Relaxed point defects in K3TaNb2O9 (P-3)

Each is one defect in a periodic cell, named by the atoms that it adds and removes. Nearby atoms may have rearranged, and its site needn't be the most stable one. Unless it was free, the lattice is the bulk crystal's, which may come from another functional.

O in place of one Nb atom (K24Nb15O73Ta8, charge -2, atomic moments summing to 0.9 μB), loosely relaxed in r2SCAN:
120
Lattice="10.9015 0 0 5.4508 9.441 0 0 0 17.7292" pbc="T T T"
K 10.932 3.1 0.14
K 5.432 3.274 0.395
K 8.078 7.803 0.391
K 13.765 7.863 0.396
O 9.231 0.454 1.812
O 1.166 1.168 1.793
O 3.201 3.038 1.811
O 8.651 3.145 1.808
O 12.012 5.106 1.811
O 6.611 5.214 1.772
O 3.925 5.834 1.773
O 9.394 5.995 1.83
O 5.811 7.838 1.774
O 3.815 0.312 1.857
O 6.565 1.278 1.861
O 11.492 7.852 1.878
Nb 10.86 0.014 2.736
Nb 2.732 4.665 2.73
Nb 8.219 4.766 2.731
Nb 5.466 0.001 2.792
Nb 2.71 1.531 3.183
Nb 8.163 1.623 3.191
Nb 5.448 6.29 3.165
Nb 10.95 6.296 3.201
O 1.493 0.39 4.149
O 2.305 3.155 4.145
O 7.769 3.242 4.149
O 4.281 5.094 4.126
O 7.063 5.875 4.132
O 4.999 7.899 4.128
O 6.975 0.472 4.193
O 4.299 1.089 4.185
O 9.761 1.135 4.156
O 9.733 5.147 4.16
O 12.549 5.812 4.155
O 10.541 7.9 4.194
K 5.459 3.118 5.42
K 10.903 3.143 5.412
K 8.196 7.877 5.418
K 13.601 7.883 5.412
K 5.449 0.006 6.441
K 2.737 4.701 6.4
K 8.175 4.718 6.405
K 16.34 9.43 6.402
O 6.591 2.006 7.715
O 12.038 2.012 7.685
O 3.926 2.721 7.701
O 9.361 2.711 7.689
O 5.87 4.677 7.704
O 11.307 4.687 7.678
O 9.283 6.738 7.7
O 14.753 6.733 7.682
O 12.074 7.441 7.687
O 6.623 7.452 7.7
O 8.589 9.407 7.702
O 14.044 9.395 7.704
Ta 2.73 1.576 8.712
Ta 8.186 1.557 8.73
Ta 5.44 6.282 8.705
Ta 10.881 6.286 8.698
Ta 5.468 3.133 9.031
Ta 10.902 3.139 8.994
Ta 13.607 7.85 9.009
Ta 8.16 7.88 9.025
O 2.27 0.047 10.001
O 7.741 0.013 10.006
O 4.282 1.964 10.011
O 9.75 1.952 9.994
O 1.619 2.749 9.977
O 7.085 2.727 10.017
O 5.032 4.738 10.012
O 10.444 4.742 9.977
O 6.967 6.718 10.013
O 12.424 6.671 9.991
O 4.28 7.36 10.01
O 9.767 7.44 10.005
K 2.737 4.705 11.335
K 8.202 4.829 11.346
K 5.384 9.311 11.318
K 5.485 0.043 11.446
K 10.922 6.279 12.347
K 2.555 1.661 12.434
K 8.436 1.804 12.524
K 5.381 6.145 12.466
O 11.117 1.341 13.409
O 6.538 8.221 13.443
O 6.899 4.164 13.503
O 12.041 4.221 13.55
O 13.849 6.158 13.523
O 14.635 8.968 13.518
O 6.013 1.486 13.617
O 3.979 3.574 13.563
O 9.735 3.947 13.551
O 8.664 6.333 13.632
O 9.308 9.171 13.619
O 11.885 8.241 13.66
O 10.95 3.474 14.102
Nb 5.629 3.15 14.525
Nb 8.051 7.976 14.503
Nb 13.582 7.753 14.564
Nb 10.73 0.181 14.892
Nb 10.886 9.422 14.999
Nb 2.796 4.565 15.053
Nb 8.337 4.869 15.088
O 4.557 4.37 15.848
O 15.123 8.1 15.791
O 6.953 9.129 15.819
O 7.104 3.612 15.935
O 7.577 6.464 15.876
O 10.094 1.458 15.992
O 5.193 1.661 15.97
O 12.806 3.358 16.037
O 13.242 6.19 15.987
O 9.611 8.402 16.006
O 12.44 8.843 16.014
O 9.729 4.669 16.198
K 2.88 1.365 17.225
K 5.409 6.35 17.186
K 7.936 1.551 17.251
K 11.022 6.538 17.268

O in place of one Nb atom (K24Nb15O73Ta8, charge -4, atomic moments summing to 0.8 μB), loosely relaxed in r2SCAN:
120
Lattice="10.9015 0 0 5.4508 9.441 0 0 0 17.7292" pbc="T T T"
K 11.04 3.115 0.052
K 5.261 3.476 0.169
K 13.753 7.869 0.27
K 8.088 7.78 0.363
O 9.194 0.428 1.82
O 1.143 1.228 1.849
O 8.679 3.148 1.798
O 12.008 5.064 1.846
O 6.609 5.216 1.758
O 3.925 5.862 1.78
O 9.398 6.006 1.839
O 5.847 7.867 1.797
O 3.763 0.256 1.918
O 6.507 1.313 1.865
O 3.332 3.005 1.948
O 11.513 7.854 1.901
Nb 10.838 0.034 2.739
Nb 2.755 4.655 2.718
Nb 8.216 4.767 2.705
Nb 10.897 9.438 2.791
Nb 2.695 1.529 3.246
Nb 8.133 1.629 3.156
Nb 5.444 6.303 3.155
Nb 10.964 6.281 3.209
O 7.749 3.253 4.123
O 4.288 5.103 4.131
O 7.065 5.891 4.116
O 4.97 7.902 4.123
O 1.446 0.394 4.193
O 6.952 0.491 4.19
O 4.272 1.046 4.24
O 9.717 1.138 4.156
O 2.275 3.157 4.188
O 9.734 5.138 4.158
O 12.565 5.81 4.161
O 10.56 7.884 4.211
K 5.445 3.104 5.387
K 10.871 3.125 5.398
K 8.205 7.885 5.392
K 13.576 7.89 5.382
K 2.718 4.697 6.404
K 8.161 4.716 6.384
K 16.3 9.421 6.405
K 10.908 9.422 6.454
O 14.732 6.746 7.641
O 6.625 7.446 7.646
O 6.563 2.011 7.677
O 12.033 1.988 7.674
O 3.911 2.715 7.685
O 9.339 2.7 7.659
O 5.861 4.683 7.665
O 11.286 4.659 7.665
O 9.278 6.712 7.686
O 12.049 7.409 7.685
O 8.598 9.399 7.692
O 13.995 9.385 7.674
Ta 8.152 1.549 8.702
Ta 2.728 1.566 8.715
Ta 10.868 6.248 8.716
Ta 5.418 6.295 8.659
Ta 5.454 3.147 9.013
Ta 10.884 3.105 8.978
Ta 13.571 7.839 9.003
Ta 8.155 7.865 8.998
O 9.74 1.886 9.939
O 4.967 4.762 9.944
O 2.27 0.034 9.981
O 7.652 0.004 9.96
O 4.279 1.968 9.997
O 1.605 2.731 9.968
O 7.086 2.759 9.96
O 10.424 4.699 9.963
O 12.441 6.598 9.977
O 6.923 6.745 9.967
O 4.279 7.407 9.953
O 9.749 7.403 9.989
K 8.172 4.922 11.354
K 16.273 9.324 11.351
K 2.84 4.517 11.508
K 10.842 9.391 11.526
K 2.369 1.52 12.533
K 8.401 1.788 12.5
K 11.032 5.935 12.537
K 5.256 6.386 12.478
O 6.45 4.225 13.059
O 10.914 1.322 13.427
O 9.35 3.939 13.414
O 14.567 8.876 13.403
O 13.804 6.107 13.498
O 6.575 8.275 13.461
O 6.017 1.472 13.573
O 8.732 6.441 13.561
O 11.762 8.168 13.665
O 9.278 9.24 13.694
O 3.74 3.327 13.78
O 12.104 3.996 13.96
Nb 5.617 3.22 14.343
Nb 13.49 7.706 14.478
Nb 8.052 7.956 14.584
Nb 10.654 0.163 14.847
O 12.256 3.055 14.89
Nb 8.594 4.77 14.872
Nb 5.395 0.068 15.011
Nb 2.864 4.531 15.335
O 7.199 3.567 15.59
O 4.768 4.727 15.562
O 15.02 8.051 15.709
O 7.73 6.44 15.842
O 13.058 6.227 15.932
O 6.851 9.067 15.876
O 5.145 1.732 15.965
O 12.408 8.911 15.982
O 10.09 1.337 16.128
O 9.932 4.658 16.091
O 9.573 8.514 16.084
O 2.676 3.816 17.031
K 5.549 6.55 17.079
K 2.838 1.287 17.186
K 7.847 1.657 17.163
K 10.935 6.616 17.24

K in place of one O atom (K25Nb16O71Ta8, charge +1), loosely relaxed in r2SCAN:
120
Lattice="10.9015 0 0 5.4508 9.441 0 0 0 17.7292" pbc="T T T"
K 8.24 7.94 0.435
K 5.433 3.084 0.461
K 10.955 3.135 0.474
K 13.614 7.941 0.47
O 4.042 0.591 1.549
O 1.317 0.993 1.49
O 2.958 3.251 1.53
O 9.443 0.534 1.745
O 6.779 1.189 1.801
O 8.672 3.141 1.829
O 11.945 5.267 1.785
O 9.293 5.94 1.835
O 3.859 5.974 1.836
O 6.009 7.739 1.818
O 11.287 7.877 1.785
O 6.507 5.076 1.865
Nb 2.773 1.617 2.715
Nb 13.543 4.772 2.743
Nb 5.593 9.406 2.69
Nb 5.532 0.066 2.757
Nb 8.157 4.715 2.807
Nb 8.332 1.566 3.166
Nb 5.438 6.274 3.198
Nb 10.841 6.362 3.169
O 4.254 1.112 3.987
O 2.289 3.112 3.957
O 7.067 0.439 4.135
O 9.962 1.093 4.129
O 7.951 3.152 4.207
O 4.149 5.184 4.166
O 9.596 5.313 4.22
O 6.937 5.66 4.243
O 12.4 5.772 4.173
O 5.263 7.954 4.178
O 10.552 7.992 4.164
K 5.529 3.188 5.295
K 10.792 3.304 5.35
K 13.646 7.799 5.308
K 8.208 7.613 5.392
K 2.508 1.372 5.818
K 11.049 9.386 6.45
K 8.106 4.626 6.511
K 13.651 4.811 6.469
K 16.105 9.352 6.519
O 14.789 6.863 7.643
O 13.815 9.414 7.649
O 6.515 2.1 7.67
O 9.344 2.652 7.708
O 11.323 4.565 7.731
O 5.746 4.716 7.662
O 9.298 6.651 7.724
O 12.094 7.307 7.661
O 6.672 7.467 7.698
O 3.797 2.685 7.78
O 8.67 9.394 7.838
O 1.092 1.847 7.864
Ta 8.078 1.571 8.716
Ta 10.907 6.195 8.718
Ta 5.436 6.338 8.696
Ta 2.706 1.516 8.977
Ta 10.849 3.056 9.049
Ta 5.375 3.191 8.985
Ta 8.215 7.809 9.031
Ta 13.579 7.859 8.986
O 7.674 0.014 9.991
O 9.619 1.941 10.035
O 6.97 2.72 9.993
O 10.468 4.684 10.031
O 4.978 4.798 9.983
O 6.981 6.677 10.005
O 12.449 6.652 9.995
O 9.806 7.352 10.02
O 15.204 7.468 9.976
O 4.238 2.05 10.126
O 1.518 2.624 10.153
O 7.813 9.387 10.15
K 8.16 4.693 11.341
K 10.854 9.423 11.337
K 10.891 0.004 11.351
K 2.706 4.689 11.351
K 8.137 1.551 12.323
K 5.431 6.293 12.307
K 10.908 6.287 12.325
K 2.725 1.567 12.44
O 5.824 1.541 13.565
O 11.301 1.53 13.592
O 3.836 3.623 13.593
O 9.281 3.589 13.592
O 6.638 4.307 13.583
O 12.087 4.301 13.586
O 8.582 6.233 13.579
O 14.02 6.257 13.585
O 6.579 8.32 13.572
O 12.039 8.34 13.572
O 9.383 9.002 13.573
O 14.833 9.024 13.585
Nb 8.179 7.852 14.54
Nb 10.886 3.147 14.557
Nb 5.439 3.154 14.552
Nb 13.632 7.876 14.559
Nb 8.162 4.718 14.981
Nb 13.612 4.742 14.984
Nb 5.455 9.433 14.977
Nb 10.913 9.44 14.961
O 5.068 1.615 15.932
O 7.77 6.337 15.947
O 9.721 8.277 15.925
O 15.165 8.273 15.95
O 7.061 8.966 15.928
O 12.521 9.01 15.935
O 10.518 1.608 15.954
O 6.951 3.577 15.954
O 12.392 3.611 15.951
O 9.75 4.24 15.96
O 4.301 4.255 15.956
O 13.211 6.359 15.954
K 2.729 1.601 17.002
K 8.207 1.621 17.216
K 10.88 6.282 17.22
K 5.457 6.272 17.259

K in place of one O atom (K25Nb16O71Ta8, charge +3), loosely relaxed in r2SCAN:
120
Lattice="10.9015 0 0 5.4508 9.441 0 0 0 17.7292" pbc="T T T"
K 5.57 3.135 0.312
K 13.551 7.822 0.343
K 10.945 3.16 0.433
K 8.223 7.891 0.404
O 4.017 0.632 1.473
O 3.232 3.398 1.51
O 9.247 0.328 1.737
O 11.298 7.889 1.738
O 6.746 1.262 1.792
O 11.926 5.245 1.814
O 9.279 5.935 1.817
O 5.905 7.742 1.781
O 8.706 3.105 1.875
O 6.501 5.062 1.883
O 3.846 6.04 1.875
O 1.327 1.025 2.324
Nb 3.018 1.905 2.609
Nb 5.529 0.071 2.658
Nb 16.198 9.29 2.696
Nb 8.17 4.708 2.797
Nb 13.514 4.937 2.816
Nb 8.222 1.596 3.219
Nb 5.459 6.239 3.204
Nb 10.783 6.409 3.156
O 4.337 1.334 3.888
O 2.298 3.22 3.912
O 10.345 8.064 4.049
O 6.998 0.387 4.099
O 9.89 1.081 4.111
O 12.416 5.98 4.15
O 7.853 3.154 4.229
O 4.17 5.244 4.216
O 9.627 5.277 4.196
O 6.986 5.721 4.226
O 5.218 7.975 4.184
K 5.5 3.254 5.426
K 10.76 3.285 5.434
K 13.673 7.861 5.43
K 8.227 7.564 5.541
K 2.558 1.382 5.76
K 11.051 9.384 6.514
K 8.091 4.607 6.598
K 13.643 4.839 6.565
K 16.122 9.349 6.661
O 6.542 2.117 7.659
O 9.363 2.621 7.689
O 3.829 2.651 7.729
O 11.302 4.573 7.715
O 5.716 4.718 7.666
O 9.296 6.642 7.734
O 14.793 6.881 7.668
O 12.095 7.296 7.673
O 6.666 7.432 7.709
O 13.793 9.409 7.658
O 1.125 1.889 7.79
O 8.627 9.369 7.786
Ta 8.088 1.57 8.729
Ta 10.903 6.19 8.737
Ta 5.423 6.326 8.734
Ta 2.714 1.506 8.934
Ta 10.864 3.053 9.035
Ta 5.385 3.179 8.99
Ta 8.202 7.796 9.048
Ta 13.572 7.859 9.021
O 7.677 0.022 10.005
O 9.642 1.928 10.019
O 6.984 2.728 9.988
O 10.483 4.666 10.028
O 4.971 4.778 9.992
O 6.975 6.67 10.023
O 12.436 6.655 10.013
O 9.793 7.338 10.029
O 15.195 7.457 10.005
O 4.245 2.021 10.086
O 1.535 2.607 10.111
O 7.808 9.389 10.119
K 8.183 4.692 11.34
K 13.599 4.678 11.339
K 10.847 9.401 11.332
K 5.451 9.432 11.367
K 8.151 1.554 12.311
K 5.438 6.269 12.311
K 10.915 6.252 12.328
K 2.731 1.557 12.406
O 5.822 1.518 13.526
O 12.027 8.323 13.547
O 11.322 1.497 13.618
O 3.858 3.615 13.556
O 9.327 3.575 13.589
O 6.675 4.29 13.556
O 12.114 4.262 13.584
O 8.597 6.221 13.586
O 14.021 6.246 13.56
O 6.571 8.288 13.604
O 9.362 8.988 13.575
O 14.831 9.024 13.587
Nb 5.463 3.14 14.499
Nb 13.621 7.864 14.525
Nb 10.921 3.12 14.571
Nb 8.179 7.826 14.557
Nb 2.736 4.726 14.948
Nb 10.903 9.43 14.923
Nb 8.2 4.687 14.956
Nb 5.453 9.404 14.98
O 5.096 1.612 15.902
O 6.991 3.536 15.908
O 4.334 4.242 15.917
O 13.225 6.336 15.924
O 9.694 8.314 15.943
O 12.489 8.964 15.918
O 10.593 1.581 16.001
O 12.425 3.61 15.964
O 9.771 4.188 15.974
O 7.832 6.293 15.969
O 15.126 8.288 15.957
O 7.027 8.89 15.979
K 2.756 1.56 16.878
K 8.218 1.545 17.116
K 10.868 6.279 17.112
K 5.458 6.284 17.155

K in place of one O atom (K25Nb16O71Ta8, charge -1, atomic moments summing to 1.7 μB), loosely relaxed in r2SCAN:
120
Lattice="10.9015 0 0 5.4508 9.441 0 0 0 17.7292" pbc="T T T"
K 5.594 3.098 0.541
K 10.65 3.064 0.647
K 8.115 7.746 0.58
K 13.68 7.952 0.553
O 9.364 0.608 1.707
O 6.682 0.994 1.704
O 8.33 3.112 1.72
O 6.532 5.3 1.696
O 5.744 7.897 1.711
O 3.87 0.338 1.773
O 1.271 1.185 1.767
O 3.882 5.772 1.787
O 9.34 5.774 1.779
O 11.338 7.683 1.779
O 3.231 3.079 1.931
O 11.977 5.055 1.918
Nb 10.936 9.311 2.724
Nb 10.918 0.079 2.753
Nb 8.039 4.724 2.766
Nb 8.138 1.563 3.118
Nb 13.588 4.703 3.076
Nb 5.322 6.37 3.06
Nb 2.823 1.538 3.162
Nb 10.841 6.163 3.186
O 7.058 0.289 4.073
O 1.554 0.419 4.13
O 4.435 1.051 4.107
O 9.796 1.256 4.073
O 7.612 3.14 4.098
O 6.871 5.785 4.109
O 10.507 7.838 4.13
O 5.007 8.029 4.088
O 9.505 5.12 4.174
O 2.497 3.08 4.324
O 4.078 5.487 4.325
O 12.209 5.527 4.416
K 10.95 3.218 5.418
K 5.308 3.256 5.359
K 13.586 7.714 5.395
K 8.146 7.789 5.385
K 5.486 0.033 6.365
K 10.855 0.039 6.358
K 8.107 4.646 6.394
K 2.714 4.696 6.545
O 12.045 2.01 7.705
O 6.602 2.074 7.668
O 3.928 2.701 7.685
O 9.389 2.73 7.701
O 5.815 4.721 7.672
O 11.315 4.684 7.725
O 9.256 6.691 7.712
O 14.712 6.766 7.711
O 6.6 7.487 7.697
O 12.045 7.465 7.702
O 8.613 9.384 7.7
O 14.007 9.426 7.69
Ta 2.74 1.55 8.697
Ta 8.178 1.597 8.698
Ta 5.416 6.322 8.693
Ta 10.873 6.293 8.701
Ta 10.917 3.136 9.031
Ta 5.455 3.165 8.987
Ta 8.15 7.861 9.009
Ta 13.592 7.906 9.016
O 2.312 0.03 10.018
O 7.72 0.076 10.009
O 4.295 1.98 9.991
O 9.723 1.976 10.02
O 1.623 2.691 10.01
O 7.065 2.761 9.986
O 10.513 4.745 10.03
O 5.012 4.766 9.979
O 6.953 6.713 10.01
O 12.396 6.764 10.015
O 9.734 7.397 10.021
O 15.192 7.454 10.013
K 13.607 4.782 11.161
K 8.229 4.773 11.313
K 10.858 9.417 11.322
K 5.467 9.433 11.401
K 2.857 1.712 12.33
K 8.102 1.674 12.341
K 5.441 6.182 12.307
K 10.947 6.315 12.323
O 4.154 3.918 13.314
O 12.15 4.236 13.343
O 13.877 6.418 13.363
O 9.483 3.668 13.547
O 5.701 1.561 13.575
O 6.82 4.249 13.572
O 8.638 6.256 13.599
O 11.967 8.439 13.581
O 9.285 9.029 13.63
O 11.485 1.44 13.655
O 6.493 8.193 13.687
O 14.773 9.164 13.676
Nb 11.1 3.106 14.586
Nb 5.478 3.211 14.589
Nb 2.742 4.707 14.587
Nb 8.152 7.818 14.627
Nb 13.562 7.9 14.559
Nb 8.335 4.65 14.911
Nb 5.392 0.046 14.972
Nb 5.456 9.421 15.017
O 13.232 6.278 15.803
O 7.074 3.55 15.917
O 4.259 4.198 15.867
O 5.132 1.654 16
O 9.95 4.175 15.961
O 7.967 6.249 15.987
O 15.067 8.34 15.991
O 9.602 8.412 16.016
O 12.394 8.9 15.988
O 10.807 1.63 16.062
O 6.959 8.767 16.06
K 8.205 1.497 17.104
K 5.529 6.319 17.086
K 2.757 1.32 17.191
K 10.806 6.405 17.155
K 13.416 4.508 17.674

K in place of one O atom (K25Nb16O71Ta8, charge -3), loosely relaxed in r2SCAN:
120
Lattice="10.9015 0 0 5.4508 9.441 0 0 0 17.7292" pbc="T T T"
K 8.338 7.82 0.439
K 13.461 7.897 0.441
K 5.469 3.04 0.528
K 10.788 3.262 0.525
O 12.045 5.206 1.749
O 9.353 5.738 1.723
O 11.132 7.792 1.719
O 9.272 0.333 1.847
O 3.732 0.474 1.813
O 6.611 1.046 1.764
O 8.51 3.007 1.779
O 3.217 3.185 1.807
O 6.517 5.132 1.786
O 3.893 6.074 1.798
O 6.063 7.894 1.831
O 1.072 1.373 1.912
Nb 13.654 4.806 2.734
Nb 10.907 0.02 2.814
Nb 8.134 4.647 2.758
Nb 10.81 9.41 2.765
Nb 10.845 6.277 3.122
Nb 5.49 6.363 3.119
Nb 8.12 1.505 3.182
Nb 2.703 1.663 3.18
O 6.943 0.283 4.115
O 4.336 1.152 4.133
O 7.648 3.131 4.121
O 9.708 5.032 4.091
O 4.229 5.29 4.14
O 7.076 5.807 4.126
O 12.46 5.919 4.105
O 10.333 7.872 4.1
O 1.522 0.534 4.213
O 9.716 1.126 4.187
O 2.374 3.302 4.161
O 5.168 7.96 4.211
K 5.347 3.249 5.287
K 10.963 3.13 5.383
K 8.073 7.895 5.409
K 13.704 7.866 5.378
K 5.453 0.043 6.385
K 8.157 4.664 6.357
K 13.603 4.818 6.375
K 10.904 0.091 6.453
O 6.708 2.167 7.49
O 3.859 2.795 7.542
O 5.757 4.821 7.511
O 8.54 0.004 7.676
O 1.219 2.091 7.689
O 9.414 2.753 7.683
O 11.334 4.7 7.69
O 9.28 6.693 7.724
O 14.718 6.827 7.68
O 6.62 7.54 7.718
O 12.049 7.468 7.715
O 8.593 9.382 7.701
Ta 8.161 1.627 8.675
Ta 5.403 3.145 8.722
Ta 5.418 6.328 8.668
Ta 10.901 6.272 8.736
Ta 2.88 1.586 8.782
Ta 10.99 3.101 8.952
Ta 8.205 7.884 8.986
Ta 13.6 7.917 9
O 6.943 2.657 9.927
O 5.022 4.755 9.877
O 7.761 0.08 10.002
O 9.743 1.978 9.964
O 10.613 4.711 10.03
O 6.956 6.764 10.001
O 12.42 6.766 10.035
O 15.188 7.445 10.007
O 2.612 0.056 10.112
O 1.659 2.619 10.057
O 9.741 7.299 10.05
K 8.232 4.754 11.203
K 5.54 9.439 11.2
K 13.507 4.784 11.318
K 10.91 9.261 11.333
K 5.246 3.159 11.825
K 8.385 1.487 12.345
K 10.824 6.171 12.389
K 5.557 6.497 12.398
K 2.489 1.454 12.491
O 5.995 1.469 13.458
O 11.019 1.561 13.53
O 9.284 3.712 13.506
O 8.5 6.29 13.531
O 6.713 8.536 13.529
O 14.914 8.814 13.495
O 12.104 4.234 13.619
O 14.189 6.075 13.634
O 12.075 8.091 13.561
O 9.423 9.075 13.593
O 6.504 4.356 13.695
O 3.773 3.274 13.857
Nb 13.641 7.752 14.531
Nb 10.847 3.184 14.623
Nb 8.293 7.89 14.639
Nb 8.032 4.701 14.822
Nb 5.545 0.13 14.927
Nb 5.465 2.788 14.934
Nb 5.479 9.406 14.898
Nb 2.822 4.616 15.042
O 12.632 9.099 15.828
O 9.67 4.172 15.92
O 7.707 6.253 15.911
O 13.241 6.331 15.944
O 9.795 8.094 15.863
O 15.195 8.296 15.922
O 10.655 1.583 15.972
O 7.063 3.315 15.955
O 12.361 3.64 16.024
O 7.066 8.911 15.953
O 4.346 4.277 16.115
O 4.626 1.433 16.167
K 10.915 6.16 17.128
K 8.36 1.492 17.261
K 2.404 1.571 17.347
K 5.45 6.365 17.27

K in place of one O atom (K25Nb16O71Ta8, charge +2, atomic moments summing to 0.9 μB), loosely relaxed in r2SCAN:
120
Lattice="10.9015 0 0 5.4508 9.441 0 0 0 17.7292" pbc="T T T"
K 5.452 3.115 0.347
K 13.602 7.861 0.388
K 10.993 3.151 0.486
K 8.238 7.92 0.458
O 2.922 3.376 1.387
O 4.01 0.645 1.463
O 9.416 0.415 1.75
O 6.811 1.221 1.715
O 11.284 7.89 1.68
O 11.848 5.281 1.81
O 3.876 5.927 1.834
O 9.227 5.926 1.806
O 5.921 7.705 1.824
O 8.747 3.09 1.881
O 6.494 4.989 1.871
Nb 5.521 0.092 2.58
Nb 3.081 1.993 2.674
O 1.503 0.836 2.844
Nb 8.161 4.671 2.805
Nb 13.453 4.89 2.819
Nb 5.373 9.248 2.833
Nb 10.741 6.443 3.128
Nb 8.25 1.535 3.195
Nb 5.42 6.179 3.173
O 4.53 1.525 3.837
O 7.023 0.303 4.029
O 2.171 3.299 3.976
O 10.224 8.129 3.961
O 12.365 6.062 4.117
O 9.822 0.982 4.219
O 7.889 3.093 4.225
O 4.106 5.28 4.237
O 9.593 5.304 4.2
O 6.93 5.605 4.23
O 5.242 7.886 4.252
K 10.726 3.248 5.354
K 5.546 3.351 5.431
K 13.722 7.835 5.41
K 8.131 7.527 5.467
K 2.602 1.338 5.667
K 11.072 9.37 6.406
K 13.552 4.819 6.492
K 8.167 4.594 6.563
K 16.13 9.389 6.648
O 1.153 1.941 7.736
O 6.539 2.072 7.676
O 9.364 2.579 7.676
O 3.855 2.694 7.716
O 11.228 4.589 7.681
O 5.818 4.72 7.706
O 9.276 6.681 7.715
O 14.77 6.807 7.693
O 12.079 7.304 7.673
O 6.641 7.47 7.723
O 13.817 9.374 7.671
O 8.637 9.397 7.763
Ta 8.093 1.54 8.728
Ta 10.875 6.205 8.717
Ta 5.431 6.323 8.741
Ta 2.728 1.54 8.877
Ta 10.857 3.059 9.006
Ta 5.412 3.181 8.994
Ta 8.191 7.827 9.034
Ta 13.568 7.835 9.022
O 7.676 0.003 10.012
O 9.657 1.919 10.009
O 7.003 2.719 9.997
O 10.465 4.666 10.009
O 4.982 4.777 10.005
O 12.422 6.637 10.005
O 6.978 6.698 10.031
O 9.779 7.349 10.021
O 15.193 7.457 10.013
O 4.246 2.034 10.072
O 1.536 2.626 10.071
O 7.809 9.425 10.089
K 13.597 4.671 11.331
K 10.841 9.416 11.324
K 8.182 4.707 11.351
K 5.47 9.436 11.36
K 8.152 1.54 12.31
K 5.42 6.286 12.316
K 10.936 6.278 12.321
K 2.741 1.56 12.388
O 5.821 1.549 13.525
O 13.995 6.264 13.547
O 12.039 8.36 13.542
O 11.343 1.491 13.62
O 9.308 3.546 13.609
O 3.837 3.632 13.554
O 6.665 4.318 13.571
O 12.089 4.269 13.581
O 8.637 6.208 13.608
O 6.603 8.275 13.604
O 9.378 8.993 13.577
O 14.858 9.021 13.58
Nb 5.442 3.166 14.501
Nb 13.626 7.885 14.525
Nb 10.917 3.108 14.576
Nb 8.213 7.819 14.566
Nb 5.466 0.017 14.934
Nb 13.613 4.756 14.95
Nb 8.194 4.676 14.983
Nb 5.481 9.385 14.984
O 5.043 1.637 15.886
O 6.952 3.555 15.93
O 4.316 4.292 15.905
O 13.178 6.371 15.91
O 9.736 8.307 15.94
O 15.159 8.251 15.941
O 12.533 9.045 15.9
O 10.629 1.559 16.005
O 12.41 3.628 15.958
O 9.75 4.138 15.997
O 7.863 6.292 15.985
O 7.058 8.877 15.979
K 2.721 1.573 16.916
K 8.265 1.62 17.166
K 10.847 6.248 17.156
K 5.5 6.269 17.212

K in place of one O atom (K25Nb16O71Ta8, charge -2, atomic moments summing to 0.9 μB), loosely relaxed in r2SCAN:
120
Lattice="10.9015 0 0 5.4508 9.441 0 0 0 17.7292" pbc="T T T"
K 5.615 3.136 0.514
K 8.124 7.738 0.547
K 13.678 7.947 0.525
K 10.629 3.065 0.619
O 9.361 0.607 1.709
O 6.674 1.015 1.711
O 8.332 3.124 1.736
O 6.539 5.329 1.706
O 5.761 7.91 1.718
O 3.859 0.329 1.78
O 1.27 1.212 1.773
O 3.87 5.791 1.811
O 9.334 5.789 1.798
O 11.353 7.69 1.772
O 11.968 5.034 1.919
O 3.248 3.096 1.955
Nb 10.923 0.094 2.75
Nb 10.938 9.312 2.716
Nb 8.036 4.731 2.789
Nb 8.139 1.566 3.116
Nb 13.562 4.709 3.094
Nb 5.325 6.383 3.055
Nb 2.83 1.544 3.158
Nb 10.847 6.168 3.174
O 7.066 0.286 4.071
O 1.559 0.425 4.133
O 4.444 1.058 4.106
O 9.801 1.262 4.074
O 7.613 3.134 4.114
O 6.841 5.764 4.138
O 10.525 7.845 4.132
O 5.009 8.038 4.087
O 9.491 5.138 4.188
O 2.506 3.08 4.341
O 4.063 5.497 4.32
O 12.178 5.475 4.441
K 5.3 3.269 5.345
K 10.942 3.22 5.416
K 13.574 7.698 5.376
K 8.153 7.781 5.365
K 10.853 0.042 6.35
K 5.488 0.038 6.354
K 8.104 4.64 6.396
K 2.713 4.692 6.55
O 12.04 2.004 7.711
O 6.599 2.072 7.668
O 3.922 2.699 7.685
O 9.386 2.733 7.705
O 5.813 4.72 7.664
O 11.317 4.682 7.728
O 9.256 6.688 7.706
O 14.708 6.766 7.702
O 6.599 7.489 7.687
O 12.042 7.469 7.698
O 8.617 9.386 7.699
O 14.009 9.429 7.689
Ta 2.736 1.548 8.705
Ta 8.174 1.599 8.702
Ta 5.414 6.323 8.684
Ta 10.872 6.293 8.7
Ta 10.915 3.136 9.038
Ta 5.449 3.165 8.986
Ta 8.15 7.859 9.003
Ta 13.591 7.908 9.014
O 2.295 0.025 10.01
O 7.705 0.075 10.002
O 4.295 1.975 9.989
O 9.721 1.972 10.02
O 1.626 2.702 10.01
O 7.063 2.768 9.981
O 10.502 4.748 10.025
O 4.998 4.77 9.962
O 6.958 6.699 9.992
O 12.4 6.756 10.007
O 9.736 7.403 10.012
O 15.199 7.467 9.998
K 13.618 4.795 11.189
K 8.229 4.762 11.331
K 10.842 9.408 11.345
K 0.005 0 11.434
K 5.469 6.188 12.321
K 8.066 1.69 12.401
K 2.874 1.751 12.402
K 10.955 6.294 12.365
O 4.234 4.053 13.282
O 12.181 4.221 13.363
O 13.872 6.418 13.362
O 9.519 3.668 13.541
O 5.606 1.546 13.551
O 6.832 4.197 13.559
O 8.608 6.248 13.562
O 11.972 8.438 13.572
O 9.272 8.994 13.601
O 11.458 1.431 13.651
O 6.474 8.188 13.68
O 14.759 9.169 13.681
Nb 11.136 3.108 14.642
Nb 5.425 3.19 14.627
Nb 2.795 4.659 14.581
Nb 8.142 7.805 14.622
Nb 13.553 7.879 14.576
Nb 5.381 0.058 14.945
Nb 8.324 4.626 14.864
Nb 5.447 9.423 14.994
O 13.253 6.249 15.799
O 7.081 3.555 15.913
O 4.293 4.246 15.931
O 9.953 4.155 15.963
O 7.99 6.238 15.968
O 9.569 8.43 15.998
O 15.054 8.352 15.996
O 12.36 8.828 15.998
O 5.254 1.618 16.068
O 10.842 1.617 16.084
O 6.942 8.747 16.053
K 2.785 1.314 17.138
K 8.174 1.473 17.057
K 5.549 6.343 17.055
K 10.814 6.417 17.093
K 13.411 4.504 17.675
